Relaxed point defects in Sr5Si3 (I4/mcm)

Each is one defect in a periodic cell, named by the atoms that it adds and removes. Nearby atoms may have rearranged, and its site needn't be the most stable one. Unless it was free, the lattice is the bulk crystal's, which may come from another functional.

One Sr vacancy (Si18Sr29), relaxed in r2SCAN:
47
Lattice="4.0482 4.0482 7.8945 -8.0965 8.0965 0 12.1447 -28.3377 7.8945" pbc="T T T"
Sr -4.048 4.048 0
Sr 1.358 -2.403 2.059
Sr -2.428 -1.373 2.067
Sr -1.357 2.407 2.079
Sr 2.566 -6.595 2.243
Si -4.058 4.048 3.923
Si 4.05 -12.14 3.962
Si 0.001 0.015 4.116
Sr 2.575 -1.507 5.637
Sr 5.547 -14.732 5.669
Sr 2.555 -9.551 5.678
Sr 1.465 -5.516 5.694
Sr -1.489 -2.575 5.666
Sr -2.58 1.496 5.661
Sr -1.481 5.533 5.652
Sr 1.632 2.672 5.794
Sr -0.006 0 7.807
Si 7.366 -21.156 7.899
Si 8.97 -19.371 7.891
Si 4.975 -16.928 7.902
Si 3.18 -15.332 7.903
Si 7.23 -13.006 7.889
Sr 4.039 -12.15 7.866
Si 4.906 -8.964 7.897
Si 3.191 -7.229 7.892
Sr 4.058 -4.043 7.923
Si 0.866 -3.187 7.9
Si 4.916 -0.861 7.886
Si 3.121 0.735 7.887
Si -0.873 3.178 7.898
Si 0.731 4.963 7.89
Sr 8.102 -16.193 7.982
Sr 6.465 -18.865 9.994
Sr 9.577 -21.726 10.137
Sr 10.676 -17.689 10.128
Sr 9.585 -13.618 10.123
Sr 6.632 -10.677 10.095
Sr 5.541 -6.642 10.111
Sr 2.55 -1.461 10.12
Sr 5.522 -14.686 10.152
Si 8.095 -16.208 11.673
Si 4.047 -4.053 11.827
Si 12.155 -20.241 11.866
Sr 5.53 -9.598 13.546
Sr 9.453 -18.6 13.71
Sr 10.524 -14.82 13.722
Sr 6.739 -13.79 13.73
